Relaxed structures: CsMgBi

Films of CsMgBi with (100) faces were cut to different thicknesses. Each has the bulk's composition, and bare surfaces. Indices refer to the conventional cell of the ordered crystal (P4/nmm). The in-plane lattice was held at the bulk's, and all atoms relaxed.

CsMgBi (P4/nmm), relaxed in PBEsol (VASP):
{"group": "P4/nmm", "origin": 2, "cell": {"a": 4.998, "c": 8.976}, "sites": [["Bi", "2c", 0.25, 0.25, 0.1855], ["Cs", "2c", 0.25, 0.25, 0.6504], ["Mg", "2a", 0.25, 0.75, 0]]}

The (100) surface of CsMgBi (P4/nmm), 5.0 Å film, relaxed in PBEsol (VASP):
6
Lattice="4.9985 0 0 0 8.9762 0 0 0 15.4992" pbc="T T F"
Cs 0 5.415 5.784
Mg 2.499 0.625 7.049
Bi 0 2.033 7.31
Bi 2.499 6.943 8.189
Mg 0 8.351 8.45
Cs 2.499 3.561 9.715

The (100) surface of CsMgBi (P4/nmm), 7.5 Å film, relaxed in PBEsol (VASP):
9
Lattice="4.9985 0 0 0 8.9762 0 0 0 17.9984" pbc="T T F"
Cs 0 5.968 6.211
Bi 0 1.429 6.364
Mg 2.499 0.188 6.882
Cs 2.499 3.207 8.999
Bi 2.499 7.083 8.999
Mg 0 8.972 8.999
Mg 2.499 0.188 11.117
Bi 0 1.429 11.634
Cs 0 5.968 11.787

The (100) surface of CsMgBi (P4/nmm), 7.5 Å film, relaxed in r2SCAN (VASP):
9
Lattice="5.0342 0 0 0 9.1422 0 0 0 17.9984" pbc="T T F"
Cs 0 6.085 6.134
Bi 0 1.408 6.362
Mg 2.517 0.204 6.893
Cs 2.517 3.311 8.999
Bi 2.517 7.251 8.999
Mg 0 9.113 8.999
Mg 2.517 0.204 11.105
Bi 0 1.408 11.637
Cs 0 6.085 11.864

The (100) surface of CsMgBi (P4/nmm), 10.0 Å film, relaxed in PBEsol (VASP):
12
Lattice="4.9985 0 0 0 8.9762 0 0 0 20.4976" pbc="T T F"
Cs 0 6.025 6.219
Bi 0 1.834 6.559
Mg 2.499 0.483 6.848
Bi 2.499 7.335 8.868
Mg 0 0.111 8.994
Cs 2.499 3.299 9.172
Cs 0 5.678 11.326
Mg 2.499 8.865 11.504
Bi 0 1.642 11.629
Mg 0 8.493 13.65
Bi 2.499 7.142 13.939
Cs 2.499 2.951 14.279

The (100) surface of CsMgBi (P4/nmm), 10.0 Å film, relaxed in r2SCAN (VASP):
12
Lattice="5.0342 0 0 0 9.1422 0 0 0 20.4976" pbc="T T F"
Cs 0 6.147 6.136
Bi 0 1.823 6.534
Mg 2.517 0.505 6.847
Bi 2.517 7.515 8.857
Mg 0 0.106 8.984
Cs 2.517 3.389 9.16
Cs 0 5.753 11.338
Mg 2.517 9.036 11.514
Bi 0 1.627 11.641
Mg 0 8.637 13.651
Bi 2.517 7.319 13.963
Cs 2.517 2.995 14.362

The (100) surface of CsMgBi (P4/nmm), 12.5 Å film, relaxed in PBEsol (VASP):
15
Lattice="4.9985 0 0 0 8.9762 0 0 0 22.9969" pbc="T T F"
Cs 0 5.945 6.225
Bi 0 1.564 6.442
Mg 2.499 0.266 6.852
Cs 2.499 3.176 9.049
Bi 2.499 7.174 8.956
Mg 0 8.948 8.967
Bi 0 1.543 11.498
Cs 0 5.766 11.498
Mg 2.499 8.881 11.498
Cs 2.499 3.176 13.948
Bi 2.499 7.174 14.041
Mg 0 8.948 14.03
Mg 2.499 0.266 16.145
Bi 0 1.564 16.555
Cs 0 5.945 16.772

The (100) surface of CsMgBi (P4/nmm), 12.5 Å film, relaxed in r2SCAN (VASP):
15
Lattice="5.0342 0 0 0 9.1422 0 0 0 22.9969" pbc="T T F"
Cs 0 6.061 6.13
Bi 0 1.551 6.417
Mg 2.517 0.285 6.842
Bi 2.517 7.347 8.931
Cs 2.517 3.267 9.031
Mg 0 9.103 8.951
Bi 0 1.518 11.498
Cs 0 5.85 11.498
Mg 2.517 9.041 11.498
Cs 2.517 3.267 13.966
Mg 0 9.103 14.046
Bi 2.517 7.347 14.066
Mg 2.517 0.285 16.155
Bi 0 1.551 16.58
Cs 0 6.061 16.867
